Relaxed structures: R32 Ni3Se2(10-11) on Pmmn Cu3Al(021)

5 cells of Ni3Se2(10-11) on 2 of Cu3Al(021), with [1-10-1] along [100]; the film is strained by −0.1% and −1.6% in the plane and +0.9% along its normal. The learned potential PET-MAD placed the film on the substrate, for up to three pairs of terminations. DFT then relaxed up to 6 Å on each side of the interface, with the rest of the substrate held and the rest of the film rigid, and the same atoms of each slab alone.

The interface (24 Al, 72 Cu, 45 Ni and 30 Se atoms), relaxed in r2SCAN+rVV10:
171
Lattice="4.1751 0 0 0 20.679 0 0 0 38.4" pbc="T T F"
Cu 4.171 3.38 7.127
Cu 4.174 5.961 7.137
Al 4.172 8.54 7.083
Cu 4.171 13.719 7.127
Cu 4.174 16.3 7.137
Al 4.172 18.88 7.083
Cu 4.172 0.77 7.161
Cu 4.172 11.11 7.161
Al 2.085 2.066 7.616
Al 2.085 12.405 7.616
Cu 2.086 4.665 7.72
Cu 2.086 7.238 7.705
Cu 2.086 9.826 7.707
Cu 2.086 15.005 7.72
Cu 2.086 17.578 7.705
Cu 2.086 20.165 7.707
Al 4.175 4.668 9.246
Al 4.175 15.007 9.246
Cu 4.175 2.072 9.28
Cu 4.175 7.252 9.287
Cu 0 9.828 9.277
Cu 4.175 12.411 9.28
Cu 4.175 17.592 9.287
Cu 0 20.168 9.277
Cu 2.087 0.798 9.937
Cu 2.087 3.353 9.932
Al 2.088 8.536 9.941
Cu 2.087 11.137 9.937
Cu 2.087 13.693 9.932
Al 2.088 18.876 9.941
Cu 2.088 5.961 9.951
Cu 2.088 16.301 9.951
Al 0 0.792 11.45
Cu 4.174 3.371 11.44
Cu 0 5.952 11.441
Al 0 11.132 11.45
Cu 4.174 13.711 11.44
Cu 0 16.292 11.441
Cu 0.001 8.538 11.456
Cu 0.001 18.877 11.456
Cu 2.088 2.098 12.138
Al 2.088 4.684 12.142
Cu 2.088 7.272 12.145
Cu 2.088 9.842 12.149
Cu 2.088 12.438 12.138
Al 2.088 15.023 12.142
Cu 2.088 17.612 12.145
Cu 2.088 20.182 12.149
Cu 0 2.045 13.637
Cu 0 4.616 13.64
Al 0 7.204 13.643
Cu 0 9.79 13.648
Cu 0 12.385 13.637
Cu 0 14.955 13.64
Al 0 17.544 13.643
Cu 0 20.129 13.648
Al 2.085 0.766 14.341
Cu 2.085 8.521 14.348
Al 2.088 11.108 14.345
Cu 2.088 18.862 14.344
Cu 2.08 3.36 14.36
Cu 2.094 5.93 14.355
Cu 2.09 13.702 14.351
Cu 2.086 16.266 14.357
Cu 4.163 0.74 15.836
Cu 0.01 5.93 15.846
Al 0.006 13.7 15.832
Cu 0.002 18.87 15.847
Al 4.163 3.324 15.873
Cu 0.001 8.51 15.869
Cu 0.006 11.084 15.871
Cu 0.003 16.256 15.874
Cu 2.085 4.644 16.528
Cu 2.088 9.793 16.537
Cu 2.109 12.416 16.538
Al 2.097 17.547 16.538
Cu 2.061 2.02 16.558
Al 2.103 7.242 16.557
Cu 2.091 14.977 16.56
Cu 2.086 20.166 16.55
Cu 0.048 12.426 18.049
Cu 0.033 1.98 18.086
Cu 0.053 4.688 18.078
Cu 0.042 7.197 18.111
Al 0.049 9.8 18.112
Cu 0.047 14.951 18.086
Cu 0.054 17.572 18.089
Al 0.012 20.148 18.1
Al 2.231 3.347 18.63
Cu 2.176 11.109 18.569
Cu 2.148 18.824 18.625
Cu 2.141 5.903 18.656
Cu 2.233 16.306 18.7
Cu 2.135 0.751 18.802
Cu 2.223 8.561 18.812
Al 2.132 13.66 18.799
Ni 3.381 2.139 20.527
Ni 3.413 10.321 20.538
Ni 3.413 14.644 20.541
Ni 3.487 6.297 20.623
Ni 3.504 18.637 20.627
Se 1.348 7.327 20.675
Se 1.249 11.473 20.715
Se 1.25 15.743 20.746
Se 1.356 19.747 20.72
Se 1.185 3.273 20.805
Ni 1.399 13.585 21.605
Ni 1.399 1.139 21.664
Ni 1.38 9.386 21.693
Ni 1.417 5.313 21.78
Ni 1.416 17.727 21.829
Ni 2.424 11.484 22.747
Se 3.514 1.143 22.803
Ni 2.448 3.206 22.777
Ni 2.444 7.351 22.795
Se 3.501 9.406 22.808
Se 3.504 13.548 22.757
Ni 2.445 15.613 22.777
Ni 2.457 19.772 22.805
Se 3.518 5.283 22.856
Se 3.522 17.686 22.881
Se 1.344 11.574 24.846
Ni 3.447 2.218 24.904
Se 1.349 3.297 24.859
Ni 3.439 6.368 24.926
Se 1.337 7.443 24.863
Ni 3.442 10.496 24.901
Ni 3.444 14.613 24.891
Se 1.345 15.694 24.856
Ni 3.441 18.781 24.935
Se 1.338 19.854 24.867
Ni 1.365 1.218 25.951
Ni 1.365 5.354 25.951
Ni 1.365 9.49 25.951
Ni 1.365 13.626 25.951
Ni 1.365 17.761 25.951
Se 3.479 1.189 27.034
Ni 2.388 3.276 27
Se 3.479 5.325 27.034
Ni 2.388 7.412 27
Se 3.479 9.461 27.034
Ni 2.388 11.548 27
Se 3.479 13.597 27.034
Ni 2.388 15.683 27
Se 3.479 17.732 27.034
Ni 2.388 19.819 27
Ni 3.411 2.238 29.097
Se 1.282 3.389 29.059
Ni 3.411 6.374 29.097
Se 1.282 7.525 29.059
Ni 3.411 10.509 29.097
Se 1.282 11.661 29.059
Ni 3.411 14.645 29.097
Se 1.282 15.796 29.059
Ni 3.411 18.781 29.097
Se 1.282 19.932 29.059
Ni 1.317 1.331 30.195
Ni 1.317 5.467 30.195
Ni 1.317 9.603 30.195
Ni 1.317 13.739 30.195
Ni 1.317 17.874 30.195
Ni 2.475 3.454 31.035
Ni 2.475 7.59 31.035
Ni 2.475 11.726 31.035
Ni 2.475 15.862 31.035
Ni 2.475 19.998 31.035
Se 3.414 1.377 31.358
Se 3.414 5.512 31.358
Se 3.414 9.648 31.358
Se 3.414 13.784 31.358
Se 3.414 17.92 31.358

The strained slab of R32 Ni3Se2(10-11) alone (45 Ni and 30 Se atoms), relaxed in r2SCAN+rVV10:
75
Lattice="4.1751 0 0 0 20.679 0 0 0 24" pbc="T T F"
Se 1.535 3.22 6.603
Se 1.535 7.356 6.602
Se 1.535 11.492 6.602
Se 1.535 15.628 6.603
Se 1.535 19.764 6.602
Ni 3.625 2.271 6.903
Ni 3.625 6.407 6.903
Ni 3.625 10.543 6.903
Ni 3.625 14.678 6.903
Ni 3.625 18.814 6.903
Ni 1.489 1.147 7.764
Ni 1.489 5.282 7.764
Ni 1.489 9.418 7.764
Ni 1.489 13.554 7.764
Ni 1.489 17.69 7.764
Ni 2.438 3.212 8.845
Ni 2.438 7.348 8.845
Ni 2.438 11.484 8.845
Ni 2.438 15.62 8.845
Ni 2.438 19.755 8.845
Se 3.577 1.107 8.891
Se 3.577 5.242 8.89
Se 3.578 9.378 8.89
Se 3.578 13.514 8.891
Se 3.578 17.65 8.89
Se 1.362 3.286 10.913
Se 1.362 7.421 10.913
Se 1.362 11.557 10.913
Se 1.362 15.693 10.913
Se 1.362 19.829 10.913
Ni 3.459 2.209 10.96
Ni 3.459 6.345 10.96
Ni 3.459 10.48 10.96
Ni 3.459 14.616 10.96
Ni 3.459 18.752 10.96
Ni 1.385 1.202 12.007
Ni 1.385 5.338 12.007
Ni 1.385 9.474 12.007
Ni 1.385 13.609 12.007
Ni 1.385 17.745 12.007
Se 3.499 1.173 13.09
Ni 2.408 3.26 13.056
Se 3.499 5.309 13.09
Ni 2.408 7.396 13.056
Se 3.499 9.445 13.09
Ni 2.408 11.532 13.056
Se 3.499 13.581 13.09
Ni 2.408 15.667 13.056
Se 3.499 17.716 13.09
Ni 2.408 19.803 13.056
Se 1.302 3.373 15.115
Se 1.302 7.509 15.115
Se 1.302 11.645 15.115
Se 1.302 15.78 15.115
Se 1.302 19.916 15.115
Ni 3.431 2.222 15.153
Ni 3.431 6.358 15.153
Ni 3.431 10.493 15.153
Ni 3.431 14.629 15.153
Ni 3.431 18.765 15.153
Ni 1.337 1.315 16.251
Ni 1.337 5.451 16.251
Ni 1.337 9.587 16.251
Ni 1.337 13.723 16.251
Ni 1.337 17.858 16.251
Ni 2.495 3.438 17.091
Ni 2.495 7.574 17.091
Ni 2.495 11.71 17.091
Ni 2.495 15.846 17.091
Ni 2.495 19.982 17.091
Se 3.434 1.361 17.414
Se 3.434 5.496 17.414
Se 3.434 9.632 17.414
Se 3.434 13.768 17.414
Se 3.434 17.904 17.414
